Relaxed point defects in TiSi11N16 (Pm)

Each is one defect in a periodic cell, named by the atoms that it adds and removes. Nearby atoms may have rearranged, and its site needn't be the most stable one. Unless it was free, the lattice is the bulk crystal's, which may come from another functional.

One interstitial Si atom (N64Si45Ti4, charge +4), loosely relaxed in r2SCAN:
113
Lattice="3.84 5.8509 -6.6107 3.84 -5.8509 -6.6107 -11.6 0 -6.6107" pbc="T T T"
Si -3.477 -0.043 -17.357
Ti -5.328 0.329 -15.741
N -3.629 -0.129 -15.571
N -3.839 2.679 -15.495
N -0.974 -0.022 -15.444
N 3.775 0.002 -15.396
N -6.605 -1.169 -15.193
N -6.754 1.49 -14.942
Ti -5.486 -2.776 -14.823
Si 2.181 -0.007 -14.728
Ti -5.56 3.032 -14.732
Si -2.388 -2.972 -14.403
Si -2.314 -0.055 -14.381
Si 5.136 0.036 -14.356
Si -2.423 2.85 -14.405
Si -7.093 0.049 -14.023
N -2.412 -1.5 -13.454
N -2.428 1.396 -13.453
N -5.251 -2.906 -12.968
N -5.627 0 -13.019
N 2.349 -0.001 -12.989
N -5.223 2.908 -12.922
Si -5.179 -4.376 -12.059
Si 2.351 -1.469 -12.072
Si 2.356 1.454 -12.057
Si -5.29 -1.48 -12.02
Si -5.287 1.459 -12.004
Si -5.163 4.379 -12.033
Si -2.223 -4.415 -11.721
Si -2.253 -1.491 -11.709
Si 5.379 -1.47 -11.667
Si -2.251 1.423 -11.708
Si 5.361 1.521 -11.69
Si -2.217 4.349 -11.726
N -1.407 -2.94 -11.253
N -1.401 2.876 -11.262
N -6.699 -4.379 -11.186
N -1.405 -0.031 -11.25
N -6.688 4.319 -11.187
N -6.777 -1.495 -11.106
N 6.279 0.034 -11.1
N -6.776 1.441 -11.114
N -3.816 -4.38 -11.022
N -3.876 -1.436 -11.048
N 3.768 -1.425 -11.022
N -3.87 1.391 -11.043
N 3.776 1.449 -10.976
N -3.799 4.355 -11.01
N 1.022 -1.466 -10.946
N 1.032 1.442 -10.923
Si -7.532 -2.963 -10.608
Si -7.545 -0.023 -10.553
Si -7.516 2.908 -10.587
Si 0.163 -2.94 -10.502
Si 0.159 -0.015 -10.499
Si 0.162 2.916 -10.492
Si 3.418 -1.463 -9.365
Si -4.025 -4.397 -9.31
Si -4.063 -1.477 -9.303
Si -4.053 1.43 -9.301
Si 3.359 1.594 -9.327
Si -4.012 4.357 -9.299
N -7.62 -0.105 -8.853
N -7.579 2.88 -8.881
N -4.883 -2.95 -8.843
N -0.063 -2.917 -8.774
N 2.685 -2.875 -8.766
N -4.868 -0.023 -8.815
N -0.056 -0.004 -8.77
N -4.839 2.903 -8.825
N -0.079 2.922 -8.769
N 2.619 3.018 -8.799
N -10.37 1.618 -8.661
N -2.473 -4.394 -8.567
N -2.487 -1.48 -8.582
N -2.48 1.446 -8.587
N -2.467 4.377 -8.555
N 2.794 0.041 -8.525
Ti -9.388 0.096 -8.185
Si -1.662 -2.936 -8.111
Si -1.677 -0.014 -8.117
Si -1.673 2.909 -8.109
Si -6.256 -0.05 -7.781
Si 1.291 -2.891 -7.723
Si 1.266 2.972 -7.711
Si 1.211 0.031 -7.629
N -6.279 -1.531 -6.856
N 1.371 -4.363 -6.771
N -6.255 1.424 -6.845
N 1.384 4.438 -6.761
N 1.372 -1.45 -6.731
N 1.374 1.514 -6.736
N -1.487 -2.937 -6.373
N -1.475 -0.007 -6.387
N -1.493 2.918 -6.378
N -9.065 -0.006 -6.321
Si -1.489 -1.468 -5.441
Si -1.482 1.456 -5.436
Si 1.515 -1.44 -4.995
Si 1.528 1.495 -4.997
N -5.242 -0.031 -4.662
N 2.407 0.02 -4.574
N 2.371 -2.928 -4.51
N 2.396 2.967 -4.513
N -2.865 -1.476 -4.386
N -0.097 -1.453 -4.393
N -2.862 1.453 -4.385
N -0.086 1.488 -4.39
Si -3.681 -0.012 -3.904
Si -0.407 -1.383 -2.703
Si -0.367 1.513 -2.691
N -1.162 0.071 -2.169
N 1.176 -1.386 -2.028

One interstitial Si atom (N64Si45Ti4, charge +3, atomic moments summing to 0.6 μB), loosely relaxed in r2SCAN:
113
Lattice="3.84 5.8509 -6.6107 3.84 -5.8509 -6.6107 -11.6 0 -6.6107" pbc="T T T"
Si -3.505 -0.016 -17.309
Ti -5.455 0.121 -15.689
N -3.667 -0.065 -15.557
N -3.807 2.819 -15.496
N -0.99 -0.006 -15.431
N 3.782 0.004 -15.398
N -6.761 1.377 -14.935
Ti -5.512 -2.831 -14.791
Si 2.189 0 -14.725
Ti -5.559 2.938 -14.742
Si -2.406 -2.944 -14.407
Si -2.356 -0.021 -14.386
Si 5.149 0.019 -14.36
Si -2.424 2.898 -14.408
Si -7.075 0.01 -13.782
N -2.426 -1.476 -13.456
N -2.432 1.436 -13.456
N -5.449 0.002 -13.025
N 2.367 0.002 -12.988
N -5.229 -2.911 -12.948
N -5.214 2.917 -12.924
Si 2.362 -1.464 -12.064
Si 2.366 1.462 -12.055
Si -5.188 -4.38 -12.044
Si -5.239 -1.461 -12.022
Si -5.236 1.455 -12.016
Si -5.179 4.388 -12.033
Si -2.229 -4.397 -11.718
Si -2.243 -1.472 -11.714
Si 5.375 -1.487 -11.673
Si -2.242 1.448 -11.714
Si 5.371 1.514 -11.683
Si -2.227 4.373 -11.72
N -1.407 -2.926 -11.257
N -1.403 -0.011 -11.266
N -1.405 2.904 -11.261
N -6.704 -4.366 -11.168
N -6.7 4.346 -11.174
N -6.755 -1.469 -11.136
N 6.262 0.016 -11.088
N -6.756 1.449 -11.147
N -3.819 -4.379 -11.011
N 1.007 -1.462 -10.973
N -3.849 -1.435 -11.027
N 3.778 -1.444 -11.008
N -3.845 1.419 -11.024
N 1.009 1.456 -10.966
N 3.785 1.458 -10.985
N -3.811 4.374 -11.005
Si -7.523 -2.932 -10.603
Si -7.537 -0.008 -10.571
Si -7.513 2.913 -10.6
Si 0.163 -2.931 -10.508
Si 0.158 -0.004 -10.507
Si 0.164 2.925 -10.504
Si -4.029 -4.387 -9.297
Si -4.054 -1.466 -9.294
Si 3.369 -1.46 -9.35
Si -4.049 1.451 -9.292
Si 3.349 1.519 -9.327
Si -4.023 4.376 -9.292
N -7.602 -0.042 -8.868
N -7.598 2.909 -8.89
N -4.869 -2.934 -8.828
N -0.066 -2.919 -8.78
N 2.66 -2.912 -8.797
N -4.856 -0.007 -8.81
N -0.088 0.002 -8.783
N 2.637 0.021 -8.753
N -4.849 2.92 -8.821
N -0.071 2.927 -8.778
N 2.634 2.976 -8.811
N -2.471 -4.39 -8.56
N -10.405 -1.46 -8.636
N -2.488 -1.472 -8.567
N -2.484 1.462 -8.57
N -10.381 1.563 -8.647
N -2.468 4.387 -8.556
N 4.902 -1.253 -8.444
Ti -9.378 0.042 -8.199
Si -1.661 -2.927 -8.11
Si -1.683 -0.004 -8.112
Si -1.664 2.921 -8.11
Si -6.252 -0.018 -7.785
Si 1.292 -2.908 -7.729
Si 1.229 0.015 -7.692
Si 1.284 2.948 -7.723
N 1.383 -4.38 -6.772
N -6.268 -1.491 -6.848
N 1.377 -1.453 -6.756
N -6.258 1.451 -6.843
N 1.381 1.485 -6.759
N 1.389 4.418 -6.769
N -1.477 -2.93 -6.376
N -1.483 -0.001 -6.385
N -1.481 2.925 -6.38
N -9.067 0.001 -6.325
Si -1.48 -1.462 -5.442
Si -1.477 1.461 -5.44
Si 1.528 -1.444 -5.015
Si 1.534 1.473 -5.016
N -5.244 -0.011 -4.655
N 2.389 -2.926 -4.532
N 2.394 0.011 -4.537
N 2.398 2.95 -4.53
N -2.863 -1.466 -4.393
N -0.085 -1.458 -4.401
N -2.861 1.462 -4.392
N -0.08 1.477 -4.401
Si -3.677 -0.002 -3.907
Si -0.388 -1.426 -2.706
Si -0.371 1.487 -2.702
N -1.15 0.033 -2.177

N in place of one Ti atom (N65Si44Ti3, charge +1), loosely relaxed in r2SCAN:
112
Lattice="3.84 5.8509 -6.6107 3.84 -5.8509 -6.6107 -11.6 0 -6.6107" pbc="T T T"
Si -3.696 -0.001 -17.143
N -3.818 -0.004 -15.494
N -0.987 -0.001 -15.425
N 3.815 0.001 -15.401
Ti -5.448 -2.767 -14.855
Ti -5.451 2.771 -14.854
N -6.68 -1.158 -14.848
N -6.68 1.159 -14.848
Si 2.218 -0.001 -14.722
Si -2.488 -0.001 -14.494
Si -2.379 -2.928 -14.427
Si -2.38 2.927 -14.426
N -6.333 0.001 -14.294
Si 5.19 0 -14.347
N -2.412 -1.463 -13.49
N -2.412 1.462 -13.491
N -5.516 -0.001 -13.19
N -5.229 -2.952 -12.998
N 2.405 -0.001 -12.979
N -5.229 2.951 -12.998
Si -5.279 -1.51 -12.101
Si -5.279 1.508 -12.101
Si -5.245 -4.408 -12.042
Si 2.404 -1.467 -12.038
Si 2.404 1.465 -12.038
Si -5.245 4.406 -12.043
Si -2.246 -1.456 -11.768
Si -2.246 1.455 -11.768
Si -2.241 -4.389 -11.731
Si 5.421 -1.445 -11.66
Si 5.422 1.444 -11.661
Si -2.241 4.387 -11.731
N -1.42 -2.914 -11.264
N -1.415 -0.001 -11.276
N -1.42 2.913 -11.264
N -6.732 -4.389 -11.154
N -6.749 -1.457 -11.199
N 6.266 0 -11.228
N -6.749 1.455 -11.2
N -6.732 4.389 -11.156
N -3.878 -1.41 -11.102
N -3.878 1.407 -11.103
N -3.833 -4.38 -11.033
N 0.993 -1.463 -11.014
N 3.811 -1.459 -10.962
N 0.994 1.461 -11.013
N 3.812 1.456 -10.963
N -3.833 4.377 -11.034
Si -7.498 -2.937 -10.627
Si -7.52 -0.001 -10.618
Si -7.498 2.936 -10.628
Si 0.162 -2.922 -10.529
Si 0.161 -0.001 -10.525
Si 0.161 2.921 -10.529
Si -4.026 -4.402 -9.306
Si -4.044 -1.461 -9.349
Si 3.425 -1.408 -9.285
Si 3.425 1.407 -9.286
Si -4.044 1.459 -9.349
Si -4.026 4.4 -9.307
N -7.551 -2.875 -8.913
N -7.566 -0.001 -8.909
N -7.55 2.872 -8.914
N -4.822 -2.925 -8.844
N -0.04 -2.916 -8.797
N 2.735 -2.902 -8.765
N -4.835 -0.001 -8.849
N -0.089 0.001 -8.797
N 2.571 0 -8.832
N -4.82 2.924 -8.844
N -0.04 2.917 -8.797
N 2.736 2.901 -8.765
N -10.308 -1.572 -8.684
N -10.307 1.575 -8.685
N -2.449 -4.395 -8.575
N -2.476 -1.472 -8.607
N -2.476 1.471 -8.607
N -2.449 4.393 -8.575
Ti -9.343 0.001 -8.242
Si -1.641 -2.928 -8.126
Si -1.68 -0.001 -8.135
Si -1.641 2.926 -8.126
Si -6.23 0 -7.813
Si 1.323 -2.921 -7.73
Si 1.247 0 -7.711
Si 1.323 2.922 -7.73
N -6.215 -1.461 -6.859
N -6.214 1.46 -6.859
N 1.378 -4.381 -6.78
N 1.374 -1.462 -6.765
N 1.374 1.464 -6.765
N 1.378 4.383 -6.779
N -1.463 -2.928 -6.386
N -9.073 -0.001 -6.364
N -1.492 -0.001 -6.399
N -1.463 2.926 -6.386
Si -1.462 -1.462 -5.446
Si -1.462 1.46 -5.446
Si 1.549 -1.469 -5.024
Si 1.549 1.469 -5.024
N -5.248 -0.001 -4.645
N 2.404 0 -4.555
N 2.405 -2.942 -4.533
N 2.406 2.942 -4.534
N -2.858 -1.466 -4.405
N -0.071 -1.465 -4.403
N -2.858 1.465 -4.405
N -0.071 1.462 -4.403
Si -3.673 -0.001 -3.91
Si -0.313 -1.481 -2.691
Si -0.313 1.481 -2.691
N -1.078 0.001 -2.15

N in place of one Ti atom (N65Si44Ti3, charge +3), loosely relaxed in r2SCAN:
112
Lattice="3.84 5.8509 -6.6107 3.84 -5.8509 -6.6107 -11.6 0 -6.6107" pbc="T T T"
Si -3.689 -0.021 -17.235
N -3.761 -0.131 -15.504
N -0.971 -0.01 -15.439
N 3.816 -0.004 -15.402
N -6.644 1.147 -14.871
Ti -5.501 -2.763 -14.827
N -6.689 -1.163 -14.826
Ti -5.513 2.799 -14.844
Si 2.215 -0.007 -14.716
Si -2.345 -2.928 -14.415
Si -2.387 -0.029 -14.442
Si -2.372 2.908 -14.427
N -6.307 -0.001 -14.295
Si 5.193 0.001 -14.34
N -2.385 -1.476 -13.47
N -2.413 1.438 -13.492
N -5.503 -0.001 -13.181
N -5.238 -2.954 -12.986
N 2.404 -0.007 -12.98
N -5.235 2.943 -13.001
Si -5.281 -1.509 -12.086
Si -5.275 1.503 -12.095
Si -5.231 4.402 -12.063
Si -5.236 -4.415 -12.046
Si 2.402 -1.473 -12.04
Si 2.402 1.459 -12.043
Si -2.239 1.441 -11.754
Si -2.229 -4.396 -11.735
Si -2.236 -1.466 -11.739
Si 5.409 -1.451 -11.657
Si 5.41 1.448 -11.658
Si -2.227 4.379 -11.746
N -1.417 -2.927 -11.256
N -1.41 -0.008 -11.265
N -1.416 2.905 -11.277
N -6.748 -1.468 -11.174
N 6.262 -0.001 -11.209
N -6.745 1.457 -11.185
N -6.725 4.383 -11.185
N -6.725 -4.403 -11.143
N -3.876 -1.42 -11.098
N -3.873 1.405 -11.104
N -3.828 -4.392 -11.037
N 0.998 -1.469 -11.006
N 3.809 -1.458 -10.957
N 1 1.455 -11.007
N 3.808 1.451 -10.963
N -3.826 4.376 -11.044
Si -7.505 2.938 -10.661
Si -7.514 -2.947 -10.641
Si -7.525 -0.002 -10.629
Si 0.171 -2.929 -10.528
Si 0.171 -0.007 -10.523
Si 0.169 2.914 -10.535
Si -4.009 -4.402 -9.308
Si -4.04 -1.467 -9.343
Si 3.412 -1.408 -9.284
Si -4.036 1.449 -9.349
Si 3.418 1.409 -9.293
Si -4.004 4.385 -9.314
N -7.57 -3 -8.91
N -4.827 -2.936 -8.852
N -7.569 0.02 -8.908
N -4.835 -0.007 -8.851
N -4.818 2.918 -8.857
N -7.544 3.011 -8.914
N -0.038 -2.922 -8.792
N 2.729 -2.9 -8.763
N -0.087 -0.005 -8.79
N 2.577 0.005 -8.826
N -0.036 2.914 -8.795
N 2.746 2.902 -8.756
N -10.323 -1.541 -8.676
N -10.324 1.592 -8.667
N -2.444 -4.4 -8.577
N -2.475 -1.48 -8.609
N -2.472 1.465 -8.612
N -2.44 4.386 -8.583
Ti -9.362 0.018 -8.243
Si -1.643 -2.931 -8.119
Si -1.684 -0.008 -8.129
Si -1.642 2.918 -8.119
Si -6.218 -0.005 -7.813
Si 1.327 -2.92 -7.72
Si 1.254 0 -7.703
Si 1.333 2.921 -7.722
N -6.232 -1.476 -6.876
N -6.223 1.46 -6.867
N 1.381 -4.384 -6.773
N 1.378 -1.462 -6.759
N 1.376 1.463 -6.762
N 1.381 4.384 -6.774
N -1.464 -2.934 -6.386
N -9.069 -0.001 -6.373
N -1.491 -0.006 -6.399
N -1.461 2.921 -6.385
Si -1.464 -1.468 -5.45
Si -1.462 1.455 -5.449
Si 1.542 -1.467 -5.024
Si 1.544 1.466 -5.026
N -5.242 -0.01 -4.663
N 2.398 -2.942 -4.527
N 2.4 0 -4.541
N 2.404 2.939 -4.531
N -2.853 -1.473 -4.401
N -0.074 -1.467 -4.403
N -2.853 1.458 -4.401
N -0.071 1.461 -4.402
Si -3.667 -0.007 -3.92
Si -0.332 -1.473 -2.698
Si -0.334 1.485 -2.698
N -1.085 0.005 -2.152

N in place of one Ti atom (N65Si44Ti3, charge -1), loosely relaxed in r2SCAN:
112
Lattice="3.84 5.8509 -6.6107 3.84 -5.8509 -6.6107 -11.6 0 -6.6107" pbc="T T T"
Si -3.684 -0.008 -17.145
N -3.704 -0.015 -15.52
N -0.952 -0.007 -15.322
N -6.118 0.002 -14.99
Ti -5.485 -2.689 -14.751
Si 2.219 -0.004 -14.775
Ti -5.495 2.692 -14.751
Si -2.421 -2.918 -14.374
Si -2.5 -0.008 -14.415
Si 5.211 -0.001 -14.389
Si -2.425 2.903 -14.374
N -2.413 -1.474 -13.42
N -2.415 1.459 -13.42
N 2.357 -0.005 -13.043
N -5.245 -2.905 -12.908
N -5.247 2.887 -12.909
N -5.208 -0.012 -12.822
Si 2.372 -1.467 -12.109
Si 2.372 1.458 -12.109
Si -5.263 -4.384 -12.013
Si -5.242 -1.409 -11.99
Si -5.242 1.389 -11.994
Si -5.264 4.37 -12.014
Si -2.27 -4.394 -11.694
Si -2.272 -1.469 -11.698
Si 5.419 -1.453 -11.695
Si 5.42 1.445 -11.693
Si -2.273 1.455 -11.698
Si -2.27 4.38 -11.695
N 6.264 -0.005 -11.257
N -1.416 -2.937 -11.242
N -1.424 -0.006 -11.237
N -1.416 2.922 -11.244
N -6.749 -4.389 -11.138
N -6.743 -1.486 -11.068
N 0.98 -1.467 -11.053
N 3.769 -1.461 -11.082
N -6.742 1.471 -11.072
N 0.981 1.457 -11.051
N 3.769 1.452 -11.083
N -6.751 4.373 -11.143
N -3.854 -4.402 -10.988
N -3.829 -1.512 -10.954
N -3.83 1.496 -10.956
N -3.854 4.385 -10.99
Si -7.516 -2.947 -10.576
Si -7.501 -0.006 -10.577
Si -7.515 2.932 -10.577
Si 0.166 -2.932 -10.547
Si 0.154 -0.005 -10.535
Si 0.166 2.922 -10.548
Si 3.378 -1.42 -9.414
Si 3.376 1.418 -9.415
Si -4.046 -4.408 -9.263
Si -4.046 -1.479 -9.262
Si -4.045 1.466 -9.263
Si -4.045 4.395 -9.264
N -7.607 -2.94 -8.854
N -7.602 -0.008 -8.858
N 2.542 -0.002 -8.924
N -7.6 2.922 -8.855
N -0.03 -2.915 -8.816
N 2.709 -2.907 -8.838
N -4.829 -0.006 -8.755
N -0.082 -0.004 -8.805
N -0.03 2.909 -8.816
N 2.709 2.906 -8.838
N -4.832 -2.941 -8.749
N 4.928 -1.154 -8.662
N 4.924 1.155 -8.66
N -4.829 2.928 -8.75
N -2.431 -4.386 -8.601
N -10.316 -1.59 -8.633
N -2.463 -1.469 -8.555
N -2.463 1.459 -8.554
N -10.313 1.593 -8.634
N -2.43 4.377 -8.602
Ti -9.376 0 -8.184
Si -1.628 -2.925 -8.146
Si -1.662 -0.005 -8.122
Si -1.628 2.915 -8.146
Si 1.341 -2.92 -7.763
Si -6.266 -0.007 -7.774
Si 1.341 2.915 -7.763
Si 1.276 -0.002 -7.749
N 1.401 -4.384 -6.824
N -6.262 -1.47 -6.818
N 1.393 -1.462 -6.795
N -6.259 1.456 -6.817
N 1.394 1.457 -6.794
N 1.401 4.381 -6.826
N -1.468 -2.924 -6.414
N -1.458 -0.005 -6.393
N -1.468 2.914 -6.413
N -9.092 -0.007 -6.313
Si -1.439 -1.469 -5.454
Si -1.438 1.459 -5.454
Si 1.578 -1.471 -5.046
Si 1.578 1.464 -5.046
N 2.41 -2.946 -4.577
N -5.256 -0.007 -4.634
N 2.422 -0.004 -4.573
N 2.411 2.939 -4.577
N -2.85 -1.469 -4.434
N -0.047 -1.474 -4.421
N -2.849 1.459 -4.433
N -0.046 1.465 -4.421
Si -3.666 -0.005 -3.939
Si -0.28 -1.489 -2.703
Si -0.278 1.487 -2.702
N -3.854 -0.003 -2.21
N -1.072 -0.001 -2.201

N in place of one Ti atom (N65Si44Ti3, charge -3), loosely relaxed in r2SCAN:
112
Lattice="3.84 5.8509 -6.6107 3.84 -5.8509 -6.6107 -11.6 0 -6.6107" pbc="T T T"
Si -3.793 0.011 -17.03
N -1.024 -0.009 -15.361
N 3.794 -0.006 -15.42
N -6.541 -1.461 -15.266
N -3.875 0.045 -15.247
Ti -5.586 -2.848 -14.802
Si 2.191 -0.02 -14.79
Ti -5.476 2.483 -14.833
Si -2.454 -2.935 -14.385
N -4.966 0.561 -14.366
Si -2.445 2.931 -14.397
Si -2.424 0.007 -14.321
Si 5.191 0.022 -14.337
N -2.388 -1.482 -13.408
N -2.368 1.489 -13.399
N 2.232 -0.04 -13.074
N -4.981 0.068 -12.987
N -5.281 -2.952 -12.887
N -5.328 2.931 -12.867
Si 2.244 1.446 -12.186
Si 2.375 -1.462 -12.074
Si -5.242 -1.441 -12.114
Si -5.307 -4.399 -11.98
Si -5.211 1.492 -11.992
Si -5.335 4.384 -11.983
Si -2.286 -4.396 -11.688
Si -2.283 -1.473 -11.68
Si 5.41 -1.454 -11.668
Si -2.269 1.473 -11.67
Si -2.305 4.392 -11.689
Si 5.332 1.489 -11.37
N -1.441 -2.937 -11.22
N -1.453 -0.008 -11.229
N 6.279 -0.027 -11.249
N 3.582 1.411 -11.214
N -1.453 2.947 -11.218
N 0.951 -1.466 -11.055
N 3.768 -1.47 -11.062
N -6.695 -1.414 -11.142
N -6.712 1.452 -11.094
N 0.882 1.461 -11.098
N -6.744 -4.41 -11
N -3.87 -4.397 -10.98
N -3.875 -1.453 -11.005
N -6.752 4.427 -10.961
N -3.889 4.392 -10.984
N -3.836 1.486 -10.935
Si -7.507 -2.888 -10.625
Si -7.516 0.006 -10.581
Si -7.522 2.922 -10.553
Si 0.165 -2.932 -10.527
Si 0.139 -0.008 -10.543
Si 0.142 2.932 -10.538
Si 3.451 1.457 -9.499
N 5.108 1.649 -9.504
Si -4.069 -4.392 -9.274
Si -4.063 -1.457 -9.295
Si 3.548 -1.464 -9.314
Si -4.07 4.376 -9.275
Si -4.045 1.462 -9.236
N -7.587 -2.901 -8.899
N 2.655 -2.941 -8.866
N -7.602 -0.023 -8.879
N 2.693 0.015 -8.86
N -7.591 2.905 -8.86
N 2.666 2.895 -8.861
N -4.83 -2.919 -8.755
N -0.057 -2.932 -8.809
N -0.053 0.007 -8.82
N -0.059 2.921 -8.813
N -4.837 -0.001 -8.745
N -10.394 1.418 -8.654
N -4.832 2.917 -8.728
N -2.469 -4.397 -8.61
N -2.46 -1.452 -8.63
N -2.458 1.452 -8.554
N -2.464 4.367 -8.628
N -10.366 -1.582 -8.548
Si -1.655 -2.921 -8.174
Ti -9.408 -0.087 -8.147
Si -1.635 -0.01 -8.132
Si -1.644 2.92 -8.134
Si -6.298 -0.004 -7.785
Si 1.348 0.004 -7.788
Si 1.336 2.925 -7.772
Si 1.34 -2.963 -7.735
N 1.368 -4.392 -6.76
N -6.272 -1.461 -6.816
N 1.355 -1.447 -6.837
N -6.266 1.452 -6.811
N 1.367 1.461 -6.814
N 1.372 4.375 -6.81
N -1.583 -2.909 -6.453
N -1.484 -0.018 -6.402
N -1.5 2.919 -6.407
N -9.139 -0.007 -6.26
Si -1.441 -1.485 -5.452
Si -1.453 1.454 -5.464
Si 1.598 -1.46 -5.107
Si 1.567 1.464 -5.071
N 2.518 -2.864 -4.752
N -5.28 -0.006 -4.618
N 2.433 0.011 -4.621
N 2.435 2.915 -4.616
N -2.878 1.455 -4.45
N -2.87 -1.47 -4.439
N -0.029 -1.499 -4.435
N -0.063 1.45 -4.443
Si -3.673 -0.009 -3.921
Si -0.28 -1.512 -2.69
Si -0.345 1.447 -2.716
N -1.155 -0.033 -2.241

N in place of one Ti atom (N65Si44Ti3, charge -5), loosely relaxed in r2SCAN:
112
Lattice="3.84 5.8509 -6.6107 3.84 -5.8509 -6.6107 -11.6 0 -6.6107" pbc="T T T"
Si -3.736 -0.008 -17.08
N -5.837 -1.759 -16.384
N -3.772 -0.017 -15.446
N -0.963 -0.003 -15.278
Ti -5.479 -2.54 -14.766
Si 2.215 0.009 -14.755
Ti -5.553 2.802 -14.731
Si -2.445 -2.943 -14.373
Si -2.549 -0.011 -14.391
Si -2.466 2.904 -14.373
Si 5.199 0.007 -14.346
N -2.409 -1.488 -13.402
N -2.41 1.466 -13.4
N 2.319 0.02 -13.033
N -5.212 -2.919 -12.82
N -5.155 -0.036 -12.843
N -5.242 2.903 -12.83
Si 2.366 -1.447 -12.102
Si 2.392 1.467 -12.068
Si -5.277 -4.367 -11.962
Si -5.239 -1.426 -11.989
Si -5.252 1.375 -12.021
Si -5.284 4.365 -11.959
Si -2.288 -4.399 -11.667
Si -2.29 -1.473 -11.686
Si -2.29 1.461 -11.686
Si 5.427 1.477 -11.691
Si -2.285 4.382 -11.67
Si 5.473 -1.474 -11.491
N 6.344 0.084 -11.396
N -1.428 -2.941 -11.227
N -1.44 -0.004 -11.238
N -1.425 2.927 -11.224
N -6.735 -4.393 -11.058
N 0.939 -1.456 -11.08
N 3.711 -1.426 -11.092
N 0.955 1.468 -11.067
N 3.777 1.484 -11.066
N -6.737 4.389 -11.052
N -6.724 -1.476 -11.046
N -6.684 1.43 -11.027
N -3.848 -4.417 -10.933
N -3.822 -1.498 -10.912
N -3.832 1.485 -10.938
N -3.851 4.392 -10.939
Si -7.509 -2.938 -10.553
Si -7.493 -0.009 -10.554
Si -7.516 2.906 -10.571
Si 0.16 -2.922 -10.546
Si 0.142 0.005 -10.55
Si 0.164 2.929 -10.531
Si 3.413 -1.382 -9.387
Si -4.056 1.465 -9.256
Si 3.52 1.495 -9.326
Si -4.059 -4.404 -9.225
Si -4.055 -1.473 -9.235
Si -4.057 4.399 -9.226
N -7.593 -2.921 -8.858
N 2.635 -2.89 -8.897
N 2.568 0.062 -8.919
N -7.551 2.806 -8.857
N 2.64 2.974 -8.873
N -0.03 -5.836 -8.812
N -0.065 -2.898 -8.823
N -7.613 -0.033 -8.842
N -0.097 -0.008 -8.829
N -0.054 2.931 -8.812
N -4.824 -2.933 -8.702
N 4.932 -1.177 -8.722
N -4.833 -0.004 -8.719
N 5.008 1.525 -8.661
N -4.803 2.925 -8.697
N -2.44 -4.375 -8.575
N -10.372 -1.421 -8.597
N -2.437 4.39 -8.574
N -2.474 -1.456 -8.515
N -2.465 1.46 -8.545
N -10.386 1.605 -8.494
Si -1.641 -2.915 -8.122
Si -1.657 0.005 -8.108
Ti -9.392 0.087 -8.102
Si -1.637 2.923 -8.131
Si 1.325 -2.905 -7.786
Si -6.298 -0.012 -7.76
Si 1.287 0.023 -7.797
Si 1.334 2.971 -7.743
N 1.34 -4.343 -6.833
N -6.261 -1.471 -6.79
N 1.358 -1.438 -6.826
N -6.247 1.44 -6.782
N 1.291 1.457 -6.848
N 1.346 4.413 -6.781
N -1.479 -2.913 -6.395
N -1.457 0.01 -6.379
N -1.496 2.922 -6.405
N -9.07 -0.003 -6.232
Si -1.429 -1.457 -5.439
Si -1.401 1.479 -5.43
Si 1.59 -1.454 -5.073
Si 1.637 1.465 -5.133
N 2.624 2.833 -4.956
N 2.442 -2.902 -4.638
N -5.26 -0.007 -4.606
N 2.45 -0.006 -4.63
N -2.863 -1.458 -4.442
N -0.038 -1.445 -4.421
N -2.852 1.468 -4.44
N 0.008 1.493 -4.416
Si -3.663 0.006 -3.921
Si -0.306 -1.439 -2.687
Si -0.27 1.527 -2.679
N -1.137 0.046 -2.233
